Relaxed structures from a DFT study of Si on C's site near the interface of SiO2 on the polar faces of 4H-SiC

They can include metastable forms and reference structures, such as a clean host or a free molecule. Learned potentials proposed many of the starting structures, and made any amorphous part.

A periodic cell (C90H8O63Si121, charge +4), relaxed in r2SCAN:
282
Lattice="11.0972 0 0 -0.4268 11.089 0 -0.8096 0.6209 25.9901" pbc="T T T"
Si 3.177 7.535 0.328
C 4.069 4.553 0.504
C 4.955 1.641 0.641
C 6.147 6.884 0.629
C 10.873 0.114 0.744
C 7.981 1.065 0.705
C 7.037 3.906 0.746
C 0.905 5.223 0.731
C 8.305 9.046 0.676
C 2.359 10.608 0.707
C 1.889 2.389 0.762
C 10.003 3.036 0.769
C 9.199 6.064 0.751
C 0.223 8.276 0.786
C 5.372 9.877 0.781
Si 3.64 2.857 1.247
Si 6.608 2.192 1.334
Si 5.73 5.133 1.265
Si 2.692 5.612 1.263
Si 7.879 7.357 1.33
Si 7.09 10.375 1.266
Si 1.458 0.687 1.373
Si 0.564 3.531 1.399
Si 8.74 4.315 1.364
Si 5.062 8.201 1.43
Si 1.82 9.003 1.438
Si 9.988 9.53 1.381
Si 4.07 11.077 1.359
Si 9.639 1.37 1.486
Si -0.214 6.59 1.453
C 6.609 2.162 3.223
C 3.627 2.895 3.171
C 8.745 4.367 3.24
C 5.736 5.123 3.171
C 2.753 5.82 3.168
C 7.887 7.326 3.211
C 7.057 10.324 3.188
C 4.052 11.044 3.236
C 1.483 0.67 3.255
C 9.614 1.393 3.322
C 0.622 3.608 3.269
C -0.214 6.578 3.287
C 4.909 8.088 3.259
C 1.915 8.827 3.266
C 10.017 9.527 3.255
Si 5.32 3.393 3.836
Si 7.445 5.599 3.841
Si 4.464 6.338 3.829
Si 6.188 0.444 3.861
Si 3.198 1.182 3.867
Si 0.215 1.898 3.928
Si 8.308 2.643 3.882
Si 2.342 4.104 3.856
Si 10.447 4.844 3.893
Si 1.503 7.072 3.862
Si 9.591 7.813 3.892
Si 6.63 8.592 3.864
Si 3.629 9.333 3.889
Si 0.616 10.052 3.915
Si 8.739 10.767 3.906
C 5.321 3.388 5.739
C 7.449 5.604 5.735
C 4.462 6.348 5.728
C 1.502 7.08 5.75
C 6.608 8.575 5.748
C 6.18 0.424 5.753
C 3.192 1.175 5.765
C 0.208 1.901 5.8
C 8.306 2.64 5.765
C 2.347 4.122 5.754
C 10.449 4.856 5.77
C 9.592 7.815 5.769
C 3.618 9.312 5.77
C 0.627 10.039 5.792
C 8.735 10.763 5.783
Si 1.491 0.678 6.417
Si 9.586 1.405 6.393
Si 6.595 2.145 6.378
Si 3.624 2.894 6.396
Si 0.641 3.632 6.394
Si 8.732 4.368 6.371
Si 5.739 5.115 6.361
Si 2.771 5.846 6.389
Si -0.209 6.583 6.376
Si 7.876 7.329 6.369
Si 4.896 8.071 6.377
Si 1.917 8.804 6.4
Si 10.016 9.538 6.41
Si 7.026 10.289 6.405
Si 4.049 11.034 6.4
C 5.731 5.119 8.245
C 7.867 7.338 8.242
C 1.484 0.679 8.303
C 9.58 1.4 8.268
C 6.585 2.134 8.263
C 3.619 2.892 8.294
C 0.645 3.635 8.274
C 8.733 4.366 8.252
C 2.764 5.849 8.285
C -0.207 6.589 8.251
C 4.892 8.07 8.269
C 1.912 8.804 8.286
C 10.015 9.543 8.29
C 7.019 10.289 8.293
C 4.041 11.029 8.293
Si 6.995 3.862 8.845
Si 9.169 6.12 8.835
Si 7.879 0.923 8.929
Si 1.918 2.406 8.94
Si 10.04 3.115 8.867
Si 4.04 4.613 8.929
Si 1.061 5.353 8.925
Si 6.17 6.835 8.896
Si 3.197 7.57 8.927
Si 0.205 8.306 8.912
Si 8.303 9.05 8.913
Si 5.316 9.787 8.931
Si 2.34 10.527 8.926
Si -0.657 11.272 8.922
Si 4.89 1.655 8.952
C 10.052 3.099 10.738
C 6.979 3.855 10.696
C 9.161 6.129 10.683
C 7.877 0.931 10.836
C 1.907 2.42 10.841
C 4.037 4.619 10.833
C 1.052 5.352 10.831
C 6.164 6.838 10.79
C 3.192 7.575 10.83
C 0.191 8.302 10.798
C 8.294 9.052 10.803
C 5.308 9.79 10.831
C 2.325 10.531 10.809
C -0.671 11.285 10.81
C 4.879 1.658 10.877
Si 8.709 4.381 11.121
Si 1.465 0.69 11.432
Si 5.761 5.109 11.411
Si -0.265 6.573 11.423
Si 7.871 7.314 11.408
Si 1.887 8.812 11.44
Si 10.005 9.555 11.42
Si 9.577 1.436 11.49
Si 6.6 2.176 11.479
Si 3.597 2.916 11.529
Si 0.6 3.638 11.49
Si 2.758 5.857 11.483
Si 4.894 8.073 11.486
Si 7.013 10.291 11.461
Si 4.014 11.009 11.5
C 8.761 4.316 12.845
C 1.478 0.681 13.278
C 5.826 5.077 13.283
C -0.285 6.533 13.316
C 7.906 7.263 13.293
C 1.874 8.797 13.303
C 10.017 9.558 13.28
C 7.022 10.277 13.336
C 6.621 2.175 13.404
C 0.569 3.628 13.422
C 2.786 5.861 13.38
C 4.92 8.054 13.415
C 4.016 10.977 13.406
C 9.586 1.449 13.45
C 3.586 2.926 13.477
Si 7.63 5.446 13.837
Si 8.347 2.882 13.928
Si 10.194 4.802 13.893
Si 1.413 7.083 13.934
Si 9.591 7.822 13.882
Si 0.611 10.055 13.919
Si 6.16 0.426 13.994
Si 3.161 1.155 13.992
Si 0.223 1.882 14.033
Si 5.343 3.419 14.005
Si 4.549 6.305 13.961
Si 6.653 8.532 13.991
Si 8.722 10.78 13.968
Si 2.238 4.205 14.086
Si 3.543 9.221 14.066
C 8.705 4.424 15.171
H 1.239 7.159 15.375
O 9.528 7.951 15.502
O 6.037 0.397 15.591
O 2.959 1.03 15.609
O 5.513 3.636 15.62
O 4.795 6.164 15.573
O 6.979 8.559 15.606
O 0.662 10.229 15.552
O 8.724 10.518 15.586
O 0.437 1.677 15.674
O 1.953 4.484 15.681
O 3.293 8.929 15.657
Si 8.471 9.009 16.165
Si 1.533 0.558 16.254
H 8.677 4.472 16.258
Si 5.167 4.916 16.566
Si 2.36 5.126 17.136
O 2.395 6.74 17.097
Si 3.035 8.234 17.132
Si 6.216 0.723 17.16
H 10.432 1.793 17.19
O 7.455 1.751 17.268
O 3.844 4.561 17.413
O 4.885 1.452 17.728
O 6.249 5.281 17.691
O 8.715 8.95 17.722
O 1.653 0.438 17.841
O 4.505 8.155 17.768
O 6.061 10.376 17.87
O 9.995 1.501 17.999
O 2.047 9.11 18.058
Si 8.575 2.144 18.373
O 1.465 4.56 18.353
O 8.694 3.767 18.476
Si 5.537 9.037 18.631
O 8.915 6.46 18.683
Si 8.327 7.949 18.931
Si 1.43 10.324 18.939
O 6.718 8.011 19.023
Si 4.527 2.198 19.128
O 2.953 2.543 19.218
Si 5.855 5.027 19.293
O 5.438 3.475 19.423
Si 8.676 5.053 19.467
Si 1.854 3.63 19.643
O -0.029 10.035 19.551
O 8.072 1.47 19.758
H 4.811 5.928 19.77
O 4.789 9.522 19.963
O 0.491 2.94 20.189
O 7.215 5.196 20.154
O 2.437 10.633 20.194
O 4.924 1.135 20.269
O 8.95 8.582 20.261
O 9.784 4.839 20.618
Si 4.008 10.743 20.644
Si 10.001 9.711 20.715
O 2.451 4.516 20.896
Si 8.604 1.171 21.246
Si -0.556 3.563 21.269
O 9.183 10.989 21.266
O 1.009 6.567 21.566
O 9.463 2.463 21.727
O -0.275 9.012 21.92
Si 1.619 5.162 22.124
O 7.306 0.94 22.211
O 4.491 10.653 22.194
O 0.364 4.17 22.491
Si 0.225 7.621 22.5
Si 5.592 11.491 23.038
O 10.072 6.822 23.19
O 2.466 5.456 23.495
O 1.388 8.058 23.545
O 5.182 1.489 23.877
O 4.207 8.431 23.908
O 8.863 4.494 24.108
O 2.498 10.355 24.102
O 4.235 3.737 24.222
Si 2.655 8.763 24.179
O 9.801 2.057 24.314
O 4.976 6.077 24.3
O 6.822 8.197 24.291
O 8.746 10.392 24.314
O 6.167 10.597 24.263
O 0.023 11.236 24.314
O 2.566 1.753 24.406
Si 9.664 5.892 24.421
Si 3.64 5.167 24.568
Si 4.086 2.244 24.738
Si 5.366 7.588 24.697
Si 7.363 9.678 24.79
Si 1.527 11.411 24.823
Si 9.658 11.644 24.852
Si 8.811 3.133 25.017
O 7.46 2.142 25.305
O -0.035 5.734 25.298
O 8.665 6.804 25.353
H 6.253 4.501 25.64
H 0.998 3.03 25.658
H -0.605 8.894 25.679
H 4.54 10.457 25.679

A periodic cell (C90H8O63Si121, charge +2), relaxed in r2SCAN:
282
Lattice="11.0972 0 0 -0.4268 11.089 0 -0.8096 0.6209 25.9901" pbc="T T T"
C 4.092 4.517 0.526
C 4.95 1.621 0.621
C 2.333 10.64 0.641
C 10.842 0.113 0.73
C 7.943 1.048 0.723
C 1.87 2.401 0.746
C 0.892 5.257 0.698
C 8.256 9.029 0.697
C 9.98 3.041 0.76
C 7.027 3.902 0.768
C 9.152 6.075 0.795
C 6.101 6.852 0.761
C 0.171 8.29 0.755
C 5.3 9.828 0.784
Si 2.726 5.666 1.063
Si 3.627 2.841 1.25
Si 1.893 8.933 1.218
Si 1.448 0.687 1.339
Si 5.718 5.084 1.337
Si 7.053 10.351 1.293
Si 4.026 11.069 1.34
Si 6.592 2.184 1.351
Si 0.564 3.553 1.377
Si 8.727 4.318 1.388
Si -0.236 6.589 1.421
Si 7.866 7.33 1.385
Si 9.981 9.512 1.369
Si 9.623 1.364 1.48
Si 5.104 8.183 1.497
C 2.758 5.857 3.045
C 1.931 8.813 3.137
C 1.472 0.669 3.22
C 6.594 2.157 3.228
C 3.621 2.888 3.158
C 0.611 3.611 3.243
C 5.728 5.106 3.207
C 7.873 7.326 3.244
C 10 9.524 3.238
C 7.037 10.319 3.193
C 4.033 11.044 3.214
C 9.6 1.391 3.31
C 8.734 4.362 3.252
C -0.225 6.578 3.262
C 4.873 8.082 3.266
Si 2.336 4.124 3.796
Si 4.441 6.322 3.825
Si 1.502 7.081 3.797
Si 0.625 10.031 3.848
Si 6.168 0.441 3.865
Si 3.179 1.179 3.856
Si 0.21 1.895 3.91
Si 8.3 2.637 3.892
Si 5.307 3.379 3.858
Si 10.445 4.848 3.888
Si 7.441 5.591 3.87
Si 9.592 7.81 3.892
Si 6.63 8.591 3.882
Si 3.593 9.336 3.867
Si 8.737 10.762 3.903
C 6.169 0.422 5.747
C 3.184 1.176 5.748
C 5.314 3.383 5.743
C 2.345 4.135 5.706
C 7.443 5.6 5.746
C 4.451 6.346 5.715
C 1.5 7.083 5.702
C 6.592 8.572 5.749
C 3.604 9.313 5.746
C 0.628 10.03 5.742
C 0.204 1.899 5.777
C 8.299 2.636 5.763
C 10.444 4.856 5.756
C 9.587 7.812 5.761
C 8.727 10.76 5.772
Si 1.483 0.67 6.399
Si 9.583 1.402 6.391
Si 6.589 2.143 6.386
Si 3.611 2.898 6.386
Si 0.642 3.633 6.375
Si 8.732 4.365 6.379
Si 5.729 5.114 6.369
Si 2.759 5.851 6.375
Si -0.209 6.584 6.365
Si 7.872 7.328 6.377
Si 4.878 8.072 6.377
Si 1.906 8.801 6.383
Si 10.016 9.536 6.398
Si 7.019 10.291 6.409
Si 4.036 11.034 6.397
C 0.648 3.634 8.249
C 8.735 4.365 8.246
C 5.728 5.12 8.242
C -0.206 6.589 8.236
C 7.866 7.34 8.24
C 1.481 0.674 8.282
C 9.581 1.399 8.255
C 6.584 2.134 8.26
C 3.613 2.893 8.278
C 2.759 5.849 8.268
C 4.887 8.071 8.261
C 1.909 8.802 8.268
C 10.016 9.543 8.275
C 7.018 10.289 8.288
C 4.037 11.027 8.284
Si 6.996 3.866 8.846
Si 9.169 6.121 8.833
Si 7.878 0.927 8.926
Si 4.884 1.66 8.945
Si 1.911 2.407 8.927
Si 10.044 3.114 8.856
Si 4.034 4.616 8.921
Si 1.056 5.353 8.913
Si 6.166 6.838 8.898
Si 3.189 7.572 8.921
Si 0.202 8.307 8.906
Si 8.301 9.055 8.912
Si 5.311 9.791 8.93
Si 2.333 10.528 8.919
Si -0.66 11.273 8.914
C 10.055 3.104 10.714
C 6.988 3.857 10.692
C 9.167 6.128 10.679
C 7.881 0.93 10.83
C 1.91 2.416 10.83
C 4.04 4.617 10.825
C 1.055 5.35 10.82
C 6.17 6.838 10.79
C 3.196 7.574 10.824
C 0.197 8.303 10.793
C 8.299 9.054 10.803
C 5.312 9.79 10.83
C 2.329 10.53 10.803
C -0.664 11.282 10.801
C 4.882 1.658 10.869
Si 8.736 4.363 11.114
Si 1.475 0.682 11.418
Si 5.774 5.1 11.402
Si -0.253 6.569 11.409
Si 7.886 7.308 11.402
Si 1.9 8.805 11.43
Si 10.018 9.551 11.407
Si 9.591 1.434 11.462
Si 6.609 2.171 11.461
Si 3.603 2.908 11.508
Si 0.608 3.63 11.466
Si 2.767 5.85 11.467
Si 4.905 8.067 11.477
Si 7.022 10.288 11.455
Si 4.023 11.005 11.487
C 8.742 4.348 12.837
C 1.48 0.685 13.275
C 5.818 5.087 13.283
C -0.28 6.542 13.31
C 7.905 7.28 13.299
C 1.882 8.802 13.306
C 10.02 9.567 13.275
C 7.021 10.289 13.347
C 9.588 1.462 13.436
C 6.623 2.183 13.391
C 0.57 3.635 13.42
C 2.786 5.864 13.374
C 4.925 8.06 13.421
C 4.02 10.985 13.406
C 3.586 2.927 13.47
Si 7.64 5.446 13.814
Si 8.359 2.887 13.894
Si 10.199 4.801 13.866
Si 4.557 6.303 13.941
Si 1.425 7.078 13.914
Si 9.602 7.824 13.862
Si 0.621 10.052 13.897
Si 8.734 10.789 13.942
Si 6.164 0.438 13.977
Si 3.167 1.154 13.973
Si 0.228 1.883 14
Si 5.351 3.417 13.973
Si 6.669 8.535 13.986
Si 3.561 9.22 14.045
Si 2.252 4.2 14.061
C 8.723 4.414 15.162
H 1.268 7.15 15.363
O 9.552 7.962 15.494
O 0.678 10.22 15.545
O 6.006 0.467 15.595
O 2.964 1.039 15.609
O 5.515 3.618 15.609
O 4.789 6.16 15.574
O 7.004 8.578 15.622
O 8.744 10.541 15.576
O 0.431 1.671 15.664
O 2.006 4.475 15.686
O 3.343 8.938 15.668
Si 8.508 9.029 16.146
Si 1.533 0.558 16.224
H 8.704 4.457 16.248
Si 5.192 4.907 16.534
H 10.406 1.755 17.085
Si 2.417 5.119 17.125
O 2.469 6.736 17.126
Si 3.088 8.238 17.121
Si 6.218 0.761 17.151
O 7.433 1.814 17.292
O 3.897 4.546 17.439
O 6.285 5.285 17.662
O 8.804 8.99 17.716
O 1.642 0.426 17.832
O 4.539 8.205 17.833
O 6.124 10.409 17.837
O 4.899 1.419 17.86
O 10.009 1.534 17.942
O 2.074 9.093 18.061
Si 8.598 2.158 18.356
O 1.528 4.576 18.372
O 8.718 3.773 18.528
Si 5.641 9.071 18.608
O 8.995 6.488 18.671
Si 8.447 7.993 18.931
Si 1.481 10.326 18.915
O 6.831 8.069 19.031
Si 4.59 2.245 19.225
Si 5.904 5.064 19.258
O 3.032 2.632 19.399
O 5.54 3.5 19.462
Si 8.715 5.095 19.462
O 8.139 1.418 19.735
Si 1.885 3.72 19.711
H 4.839 5.943 19.735
O 0.119 10.033 19.724
O 4.987 9.603 19.995
O 7.252 5.284 20.131
O 2.57 10.686 20.106
O 0.533 2.985 20.235
O 9.11 8.561 20.289
O 5.001 1.208 20.424
O 9.811 4.884 20.628
Si 4.106 10.778 20.591
Si -0.983 9.688 20.851
O 2.361 4.692 20.962
Si 8.659 1.151 21.227
Si -0.554 3.598 21.281
O 9.237 10.972 21.319
O 9.47 2.474 21.697
O 1.062 6.745 21.984
O 7.319 0.904 22.162
O -0.222 9.071 22.163
Si 1.562 5.227 22.269
O 4.473 10.579 22.256
O 0.305 4.215 22.535
Si 0.153 7.7 22.911
Si 3.045 9.34 22.944
Si 5.627 11.572 23.057
O 9.889 6.868 23.245
O 5.098 1.549 23.735
O 2.391 5.359 23.663
O 2.439 10.438 23.985
O 8.728 4.479 24.091
O 4.339 3.779 24.246
O 9.688 2.038 24.29
O 4.849 6.197 24.262
O 1.022 8.079 24.285
O 6.457 8.349 24.306
O 8.674 10.374 24.323
O 6.135 10.742 24.329
O -0.021 11.305 24.273
O 2.549 1.832 24.368
Si 9.483 5.893 24.458
Si 3.644 5.15 24.645
Si 4.078 2.284 24.729
O 3.619 8.377 24.701
Si 7.267 9.713 24.844
Si 1.493 11.481 24.778
Si 5.151 7.617 24.927
Si 9.604 11.643 24.852
Si 8.736 3.133 25.026
O 7.373 2.157 25.315
O -0.201 5.663 25.271
O 8.44 6.795 25.338
Si 2.089 8.078 25.547
H 0.991 3.055 25.642
H 6.233 4.513 25.663
H -0.731 8.873 25.655
H 4.478 10.407 25.688

A periodic cell (C90H8O63Si121, charge +2), relaxed in r2SCAN:
282
Lattice="11.0972 0 0 -0.4268 11.089 0 -0.8096 0.6209 25.9901" pbc="T T T"
C 4.103 4.528 0.51
C 4.954 1.612 0.637
C 6.153 6.852 0.628
C 10.867 0.098 0.746
C 7.952 1.015 0.729
C 0.871 5.201 0.704
C 8.283 9.032 0.695
C 5.306 9.812 0.735
C 2.343 10.596 0.654
C 1.884 2.379 0.752
C 9.978 3.007 0.77
C 7.039 3.871 0.761
C 9.161 6.023 0.818
C 0.117 8.271 0.806
Si 2.7 5.603 1.128
Si 3.64 2.836 1.248
Si 5.743 5.088 1.291
Si 1.836 8.907 1.281
Si 7.076 10.328 1.291
Si 4.034 11.05 1.339
Si 1.466 0.667 1.354
Si 6.601 2.16 1.357
Si 0.557 3.51 1.39
Si 8.73 4.28 1.409
Si -0.25 6.55 1.442
Si 7.896 7.324 1.359
Si 5.149 8.144 1.416
Si 9.973 9.513 1.403
Si 9.63 1.337 1.494
C 2.752 5.825 3.067
C 1.482 0.648 3.231
C 6.601 2.137 3.23
C 3.626 2.875 3.156
C 5.739 5.101 3.173
C 7.88 7.307 3.223
C 4.88 8.057 3.199
C 1.918 8.791 3.168
C 7.038 10.299 3.188
C 4.041 11.019 3.208
C 9.605 1.369 3.322
C 0.613 3.585 3.253
C 8.736 4.334 3.265
C -0.222 6.55 3.277
C 10.001 9.514 3.263
Si 5.315 3.37 3.845
Si 2.337 4.096 3.814
Si 4.449 6.306 3.805
Si 1.498 7.056 3.818
Si 3.601 9.309 3.85
Si 6.172 0.421 3.865
Si 3.189 1.161 3.857
Si 0.215 1.872 3.921
Si 8.303 2.615 3.903
Si 10.446 4.822 3.9
Si 7.446 5.575 3.861
Si 9.594 7.792 3.896
Si 6.631 8.569 3.862
Si 0.624 10.018 3.872
Si 8.735 10.745 3.917
C 6.171 0.408 5.744
C 3.189 1.161 5.746
C 5.318 3.373 5.732
C 2.346 4.117 5.714
C 7.445 5.587 5.737
C 4.454 6.334 5.698
C 1.5 7.066 5.712
C 6.592 8.556 5.733
C 3.61 9.294 5.731
C 0.207 1.882 5.785
C 8.302 2.619 5.769
C 10.447 4.838 5.764
C 9.588 7.797 5.762
C 0.629 10.017 5.756
C 8.726 10.745 5.78
Si 1.488 0.658 6.408
Si 9.584 1.387 6.399
Si 6.589 2.13 6.385
Si 3.617 2.884 6.387
Si 0.643 3.617 6.385
Si 8.732 4.351 6.381
Si 5.732 5.103 6.362
Si 2.763 5.836 6.375
Si -0.209 6.568 6.371
Si 7.872 7.314 6.373
Si 4.882 8.056 6.37
Si 1.911 8.787 6.385
Si 10.016 9.522 6.405
Si 7.017 10.275 6.408
Si 4.039 11.017 6.393
C 8.734 4.356 8.245
C 5.728 5.111 8.235
C -0.206 6.58 8.238
C 7.865 7.331 8.235
C 1.483 0.665 8.286
C 9.582 1.389 8.259
C 6.583 2.124 8.256
C 3.616 2.882 8.276
C 0.649 3.624 8.253
C 2.762 5.839 8.265
C 4.888 8.06 8.254
C 1.911 8.793 8.267
C 10.017 9.533 8.277
C 7.016 10.277 8.284
C 4.037 11.016 8.278
Si 6.995 3.858 8.843
Si 9.168 6.113 8.833
Si 7.877 0.918 8.925
Si 4.885 1.65 8.945
Si 1.913 2.398 8.931
Si 10.043 3.106 8.859
Si 4.035 4.606 8.921
Si 1.057 5.344 8.915
Si 6.166 6.83 8.895
Si 3.191 7.563 8.92
Si 0.203 8.299 8.907
Si 8.301 9.045 8.912
Si 5.31 9.781 8.928
Si 2.334 10.519 8.92
Si -0.659 11.264 8.917
C 10.054 3.1 10.713
C 6.987 3.853 10.688
C 9.165 6.124 10.676
C 7.88 0.926 10.827
C 1.91 2.412 10.831
C 4.039 4.612 10.822
C 1.054 5.346 10.819
C 6.168 6.834 10.785
C 3.195 7.57 10.82
C 0.197 8.298 10.79
C 8.298 9.049 10.799
C 5.311 9.786 10.824
C 2.329 10.526 10.802
C -0.665 11.277 10.801
C 4.882 1.653 10.866
Si 8.734 4.359 11.113
Si 1.475 0.678 11.421
Si 5.772 5.097 11.399
Si -0.255 6.565 11.409
Si 7.884 7.304 11.401
Si 1.898 8.802 11.429
Si 10.017 9.547 11.407
Si 9.59 1.431 11.462
Si 6.607 2.169 11.459
Si 3.603 2.904 11.51
Si 0.607 3.626 11.469
Si 2.766 5.847 11.464
Si 4.903 8.064 11.474
Si 7.021 10.284 11.451
Si 4.023 11.002 11.487
C 8.74 4.348 12.834
C 1.478 0.684 13.275
C 5.816 5.089 13.276
C -0.284 6.542 13.307
C 7.901 7.28 13.296
C 1.879 8.803 13.3
C 10.018 9.566 13.272
C 7.02 10.29 13.336
C 9.587 1.463 13.432
C 6.621 2.187 13.386
C 0.568 3.634 13.421
C 2.784 5.865 13.366
C 4.92 8.064 13.413
C 4.02 10.988 13.404
C 3.585 2.927 13.47
Si 7.637 5.446 13.811
Si 8.357 2.888 13.892
Si 10.196 4.801 13.865
Si 4.554 6.308 13.932
Si 1.422 7.08 13.909
Si 9.597 7.825 13.863
Si 0.619 10.052 13.901
Si 8.731 10.791 13.934
Si 6.167 0.441 13.972
Si 3.164 1.153 13.977
Si 0.227 1.881 14.006
Si 5.35 3.422 13.974
Si 6.664 8.538 13.98
Si 3.556 9.226 14.041
Si 2.25 4.203 14.059
C 8.719 4.415 15.159
H 1.263 7.151 15.355
O 9.54 7.967 15.493
O 0.671 10.22 15.548
O 6.038 0.477 15.587
O 2.958 1.033 15.609
O 5.515 3.638 15.605
O 4.789 6.177 15.56
O 6.995 8.589 15.612
O 8.739 10.55 15.565
O 0.429 1.668 15.667
O 2.003 4.491 15.679
O 3.321 8.965 15.658
Si 8.496 9.041 16.139
Si 1.53 0.554 16.238
H 8.699 4.457 16.244
Si 5.193 4.931 16.529
Si 6.21 0.799 17.146
H 10.407 1.77 17.11
Si 2.412 5.154 17.111
O 2.449 6.77 17.105
Si 3.083 8.266 17.118
O 7.443 1.831 17.309
O 3.893 4.587 17.43
O 6.291 5.317 17.648
O 8.78 9.024 17.706
O 1.642 0.431 17.846
O 4.88 1.517 17.764
O 4.553 8.201 17.774
O 6.076 10.454 17.86
O 10.013 1.568 17.971
O 2.104 9.125 18.09
Si 8.601 2.203 18.372
O 1.517 4.623 18.357
O 8.732 3.824 18.509
Si 5.593 9.096 18.606
O 8.986 6.54 18.673
Si 8.408 8.036 18.924
O 6.796 8.099 19.019
Si 1.495 10.349 18.957
Si 4.588 2.284 19.167
Si 5.913 5.095 19.247
O 3.04 2.701 19.386
O 5.545 3.535 19.434
Si 8.724 5.139 19.455
Si 1.9 3.788 19.7
H 4.851 5.979 19.724
O 0.11 10.027 19.728
O 8.146 1.514 19.774
O 4.873 9.576 19.961
O 7.26 5.311 20.126
O 2.539 10.719 20.169
O 5.016 1.212 20.298
O 0.566 3.048 20.253
O 9.041 8.633 20.279
O 9.833 4.939 20.614
Si 4.101 10.808 20.627
Si 10.073 9.735 20.835
O 2.366 4.805 20.927
Si 8.68 1.236 21.259
Si -0.52 3.67 21.288
O 9.252 11.049 21.31
O 9.521 2.545 21.728
O 1.091 6.859 22.057
O 7.381 1.014 22.235
O -0.35 9.068 22.167
O 4.584 10.687 22.183
Si 1.601 5.324 22.258
O 0.345 4.313 22.535
Si 0 7.698 22.904
Si 5.676 11.526 23.041
O 9.816 6.733 23.182
O 2.494 5.452 23.619
O 5.205 1.461 23.899
O 4.526 8.582 23.91
O 2.486 10.413 23.949
O 8.732 4.398 24.077
O 4.33 3.746 24.231
O 9.754 2.026 24.308
O 5 6.116 24.268
O 6.958 8.187 24.304
O 8.812 10.354 24.331
O 6.248 10.609 24.252
O 0.039 11.307 24.262
O 2.606 1.788 24.371
Si 9.522 5.784 24.445
O 0.627 8.086 24.389
Si 3.12 9.047 24.395
Si 3.709 5.157 24.625
Si 4.127 2.255 24.749
Si 5.533 7.55 24.733
Si 7.422 9.68 24.82
Si 1.528 11.467 24.794
Si 9.674 11.639 24.867
Si 8.757 3.078 25.035
O 7.421 2.084 25.328
O -0.149 5.566 25.262
O 8.531 6.655 25.386
H 0.995 3.034 25.648
H 4.636 10.497 25.64
H 6.275 4.464 25.658
Si 1.693 7.953 25.659
H -0.803 8.88 25.709
